Relaxed point defects in AlGaIn2P4 (I-4)

Each is one defect in a periodic cell, named by the atoms that it adds and removes. Nearby atoms may have rearranged, and its site needn't be the most stable one. Unless it was free, the lattice is the bulk crystal's, which may come from another functional.

Si in place of one P atom (Al6Ga6In12P23Si, charge +1), loosely relaxed in r2SCAN+rVV10:
48
Lattice="2.8377 -8.513 -5.633 2.8377 8.513 -5.633 8.513 -2.8377 5.633" pbc="T T T"
P 4.894 -0.904 -9.681
Ga 5.809 -2.755 -8.356
In 8.545 -0.071 -8.419
Ga 5.571 2.807 -8.393
P 4.253 -4.079 -7.081
P 7.179 -1.575 -6.893
P 4.22 1.636 -6.881
In 5.528 -5.834 -5.689
Al 8.493 2.817 -5.667
In 11.318 -0.056 -5.627
In 5.703 0.022 -5.59
Al 8.488 -2.91 -5.516
Al 2.814 2.893 -5.529
P 4.12 -1.444 -4.274
P 7.139 -4.389 -4.219
P 9.777 -1.442 -4.159
P 7.258 1.443 -4.183
P 4.121 4.324 -4.176
Si 3.71 -7.511 -3.994
Ga 2.873 -0.019 -2.909
Ga 8.49 -5.696 -2.805
In 5.646 -2.866 -2.824
Ga 8.515 0.019 -2.783
In 5.672 2.86 -2.78
In 11.392 -2.747 -2.716
P 9.857 -10.016 -1.566
P 1.477 -1.354 -1.575
P 7.099 -6.979 -1.401
P 4.223 -4.44 -1.426
P 9.953 -4.42 -1.444
P 7.093 -1.28 -1.434
P 4.241 1.226 -1.437
P 9.987 1.307 -1.39
P 7.102 4.497 -1.406
In 8.498 2.88 -0.119
Al 11.336 -5.701 -0.021
In 2.839 -2.844 -0.026
In 8.527 -2.84 -0.037
Al 5.698 0.001 -0.038
P 6.929 -4.261 1.343
P 4.407 -1.408 1.344
P 10.08 -7.153 1.36
P 10.058 -1.421 1.407
P 6.959 1.493 1.358
In 8.504 -5.712 2.69
Ga 5.654 -2.829 2.704
In 8.509 0.061 2.743
Al 8.532 -2.822 5.168

Si in place of one P atom (Al6Ga6In12P23Si, charge +3), relaxed in r2SCAN+rVV10:
48
Lattice="2.8377 -8.513 -5.633 2.8377 8.513 -5.633 8.513 -2.8377 5.633" pbc="T T T"
Ga 5.685 -2.693 -8.492
Ga 5.428 3.112 -8.147
P 4.159 -3.944 -7.168
P 7.117 -1.474 -7.087
P 4.212 1.559 -6.982
In 5.77 -5.214 -5.841
Al 8.507 -2.73 -5.629
In 5.713 0.033 -5.617
In 11.262 0.034 -5.633
Al 8.494 2.778 -5.565
In 5.744 5.569 -5.513
P 7.264 -4.173 -4.175
P 12.943 -4.112 -4.24
P 4.13 -1.395 -4.231
P 9.746 -1.347 -4.183
P 4.047 4.26 -4.158
P 7.18 1.431 -4.111
In 5.792 -8.589 -2.96
Ga 2.808 -0.036 -2.879
Ga 8.491 -5.676 -2.787
In 5.663 -2.776 -2.78
In 11.292 -2.796 -2.816
In 11.318 2.735 -2.791
Ga 8.534 5.521 -2.774
Ga 8.497 0.028 -2.747
In 5.638 2.91 -2.74
P 9.804 -9.999 -1.487
P 7.021 -6.94 -1.45
P 4.315 -4.423 -1.385
P 9.894 -4.377 -1.403
P 7.095 -1.25 -1.369
P 1.525 -1.263 -1.274
P 9.917 1.27 -1.312
P 7.068 4.413 -1.311
P 4.048 1.11 -1.152
Al 11.336 -5.59 0.001
In 8.482 -2.845 0.025
Al 5.727 -0.076 0.11
Al 11.312 -0.016 0.073
In 8.518 2.873 0.072
Si 2.164 0.62 0.221
P 10.129 -7.117 1.37
P 6.986 -4.327 1.442
P 4.547 -1.599 1.444
P 6.917 1.458 1.431
P 10.04 -1.435 1.45
In 8.476 0.015 2.794
Al 8.316 -2.765 5.431

Si in place of one P atom (Al6Ga6In12P23Si, charge +2, atomic moments summing to 0.5 μB), loosely relaxed in r2SCAN+rVV10:
48
Lattice="2.8377 -8.513 -5.633 2.8377 8.513 -5.633 8.513 -2.8377 5.633" pbc="T T T"
P 4.889 -0.91 -9.693
Ga 5.802 -2.761 -8.365
In 8.553 -0.074 -8.363
Ga 5.576 2.838 -8.329
P 4.245 -4.079 -7.097
P 7.163 -1.581 -6.892
P 4.226 1.615 -6.883
In 5.536 -5.81 -5.705
In 5.656 5.672 -5.653
In 11.303 -0.08 -5.623
In 5.698 0.01 -5.567
Al 8.488 2.812 -5.638
Al 8.486 -2.914 -5.509
Al 2.816 2.891 -5.528
P 4.112 -1.451 -4.265
P 7.133 -4.388 -4.215
P 9.764 -1.449 -4.15
P 7.252 1.433 -4.173
P 4.12 4.314 -4.178
Si 3.684 -7.53 -4.014
Ga 2.868 -0.015 -2.906
Ga 8.493 -5.696 -2.804
In 5.647 -2.86 -2.821
Ga 8.502 0.011 -2.767
In 5.665 2.855 -2.773
In 11.383 -2.76 -2.718
P 9.846 -10.006 -1.581
P 1.478 -1.366 -1.587
P 7.099 -6.967 -1.392
P 4.24 -4.431 -1.409
P 9.947 -4.426 -1.44
P 7.083 -1.287 -1.423
P 4.233 1.224 -1.435
P 9.987 1.292 -1.393
P 7.094 4.495 -1.406
In 8.483 2.862 -0.133
Al 11.342 -5.702 -0.02
In 8.523 -2.844 -0.036
Al 5.689 0.005 -0.032
P 10.098 -7.187 1.345
P 6.929 -4.258 1.348
P 4.385 -1.403 1.34
P 10.063 -1.429 1.397
P 6.953 1.492 1.357
In 8.5 -5.729 2.697
Ga 5.639 -2.829 2.717
In 8.51 0.057 2.729
Al 8.498 -2.851 5.144

Si in place of one P atom (Al12Ga12In24P47Si, charge -1), relaxed in r2SCAN+rVV10:
96
Lattice="-8.513 -8.513 -5.633 8.513 -8.513 -5.633 5.6753 -5.6753 11.2659" pbc="T T T"
Si 1.235 -15.607 -9.864
Ga 0.007 -14.195 -8.444
P -1.436 -15.434 -7.015
P 1.404 -12.909 -7.017
In 0.003 -17.026 -5.655
Al 2.834 -14.192 -5.641
In 5.663 -11.37 -5.624
In -5.668 -11.326 -5.625
In 0.006 -11.339 -5.62
Al -2.845 -8.511 -5.632
Al 2.845 -8.512 -5.631
P 4.111 -18.45 -4.218
P 1.576 -15.617 -4.231
P -1.563 -12.774 -4.216
P 4.085 -12.779 -4.22
P 7.234 -9.957 -4.237
P -4.082 -9.935 -4.209
P 1.578 -9.916 -4.211
P -1.578 -7.091 -4.222
P 4.112 -7.092 -4.226
Ga 2.842 -17.029 -2.821
In 0.014 -14.195 -2.819
In 5.676 -14.186 -2.819
Ga -2.824 -11.35 -2.817
Ga 2.843 -11.343 -2.812
Ga 8.52 -11.337 -2.811
In -5.7 -8.492 -2.843
In -0.002 -8.5 -2.808
In 5.702 -8.506 -2.817
Ga -2.851 -5.674 -2.813
Ga 2.851 -5.67 -2.819
P 1.43 -18.292 -1.404
P 4.258 -15.764 -1.412
P -4.246 -12.607 -1.402
P 1.424 -12.609 -1.403
P 7.098 -12.613 -1.411
P -1.414 -10.083 -1.4
P 4.263 -10.078 -1.407
P 9.946 -10.101 -1.392
P -4.245 -6.948 -1.394
P 1.428 -6.926 -1.405
P -1.419 -4.41 -1.415
P 4.255 -4.4 -1.402
In 2.863 -19.863 0.008
Al 0.006 -17.025 -0.004
Al 5.676 -17.036 -0.003
In -2.828 -14.177 0.008
In 2.843 -14.192 -0.001
In 8.501 -14.193 0
Al 11.35 -11.355 0.012
Al 0.007 -11.343 0.006
Al 5.682 -11.349 -0.003
In -2.834 -8.505 0.009
In 2.843 -8.507 0
Al 0.006 -5.658 -0.002
Al 5.665 -5.671 0.015
P 4.403 -18.425 1.424
P 1.255 -15.595 1.405
P 6.939 -15.618 1.409
P -1.257 -12.758 1.413
P 4.423 -12.772 1.4
P 10.076 -12.779 1.402
P 1.273 -9.923 1.41
P 6.943 -9.927 1.405
P -1.25 -7.08 1.403
P 4.403 -7.088 1.422
P 1.269 -4.243 1.409
In 8.513 -17.05 2.818
In 2.834 -17.012 2.812
Ga 0.004 -14.176 2.826
Ga 5.679 -14.196 2.813
Ga 11.333 -14.195 2.808
In 2.843 -11.358 2.815
In -2.828 -11.349 2.845
In 8.517 -11.348 2.817
Ga 0.002 -8.499 2.814
Ga 5.679 -8.511 2.815
In 2.833 -5.663 2.828
P -1.42 -15.471 4.2
P 9.93 -15.463 4.228
P 4.259 -15.446 4.232
P 1.429 -12.912 4.22
P 7.096 -12.93 4.222
P 12.744 -12.939 4.202
P -1.397 -9.758 4.218
P 4.263 -9.775 4.223
P 1.421 -7.246 4.23
P 7.094 -7.247 4.227
In 5.673 -11.36 5.629
Al 2.849 -8.506 5.636
In -0.021 -11.365 5.666
P 1.593 -9.92 7.029
P 7.257 -9.944 7.024
P 4.11 -7.086 7.035
In 5.682 -8.524 8.433
Al 5.657 -5.697 11.238

Si in place of one P atom (Al12Ga12In24P47Si, atomic moments summing to 0.5 μB), relaxed in r2SCAN+rVV10:
96
Lattice="-8.513 -8.513 -5.633 8.513 -8.513 -5.633 5.6753 -5.6753 11.2659" pbc="T T T"
Si 1.191 -15.574 -9.87
Ga -0.017 -14.18 -8.403
P -1.452 -15.436 -7.008
P 1.397 -12.896 -7.012
Al 2.833 -19.847 -5.643
Al 2.815 -14.179 -5.63
In 5.645 -11.372 -5.64
In -0.004 -11.327 -5.613
Al 2.837 -8.512 -5.633
P -4.08 -9.943 -4.251
P 4.101 -18.441 -4.225
P 1.57 -15.614 -4.227
P -1.573 -12.77 -4.221
P 4.082 -12.778 -4.219
P 7.207 -9.971 -4.231
P 1.577 -9.919 -4.211
P -1.578 -7.089 -4.227
P 4.104 -7.094 -4.228
Ga 2.836 -17.025 -2.817
In 0.003 -14.188 -2.814
In 5.671 -14.184 -2.813
Ga -2.833 -11.354 -2.816
Ga 8.499 -11.351 -2.823
Ga 2.838 -11.342 -2.81
In -5.609 -8.521 -2.836
In 0 -8.498 -2.814
In 5.682 -8.506 -2.816
Ga -2.826 -5.658 -2.822
Ga 2.839 -5.671 -2.826
P 1.426 -18.294 -1.407
P 4.258 -15.768 -1.41
P -4.262 -12.601 -1.411
P 1.42 -12.609 -1.405
P 7.097 -12.615 -1.402
P -1.426 -10.075 -1.412
P 4.255 -10.078 -1.403
P 9.919 -10.059 -1.434
P -4.255 -6.909 -1.409
P 1.423 -6.927 -1.408
P -1.414 -4.406 -1.408
P 4.247 -4.406 -1.412
In 2.85 -19.863 0.01
Al 0.001 -17.024 -0.008
Al 5.672 -17.041 0.006
In -2.835 -14.175 -0.002
In 2.837 -14.194 -0.002
In 8.504 -14.193 0.003
Al -0.002 -11.341 -0.003
Al 5.676 -11.347 -0.002
In -2.842 -8.51 0.002
In 2.836 -8.503 0.001
In 8.498 -8.501 -0.003
Al 0.004 -5.668 0
Al 5.649 -5.664 0.018
In 2.827 -2.834 -0.012
Al -0.03 -0.075 -0.023
P 4.393 -18.429 1.425
P 1.25 -15.599 1.403
P 6.937 -15.616 1.403
P -1.266 -12.755 1.402
P 4.418 -12.775 1.395
P 10.081 -12.76 1.396
P 1.263 -9.925 1.405
P 6.939 -9.929 1.408
P -1.265 -7.087 1.41
P 4.399 -7.087 1.422
P 1.259 -4.246 1.41
In 2.825 -17.011 2.815
In 8.505 -17.037 2.815
Ga -0.007 -14.179 2.811
Ga 5.676 -14.196 2.807
Ga 11.341 -14.19 2.805
In -2.836 -11.354 2.828
In 2.845 -11.351 2.802
In 8.51 -11.351 2.82
Ga -0.006 -8.521 2.819
Ga 5.673 -8.509 2.815
In 2.825 -5.667 2.82
P -1.423 -15.476 4.19
P 9.925 -15.452 4.219
P 4.261 -15.449 4.221
P 1.431 -12.923 4.204
P 7.089 -12.933 4.218
P 12.758 -12.934 4.219
P -1.407 -9.795 4.244
P 4.257 -9.774 4.22
P 1.407 -7.245 4.222
P 7.087 -7.246 4.223
Al 2.846 -14.179 5.615
In 5.672 -11.358 5.621
Al 2.847 -8.495 5.622
In 0.053 -11.372 5.678
P 1.605 -9.901 7.04
P 7.251 -9.943 7.018
P 4.105 -7.079 7.029
In 5.675 -8.527 8.418
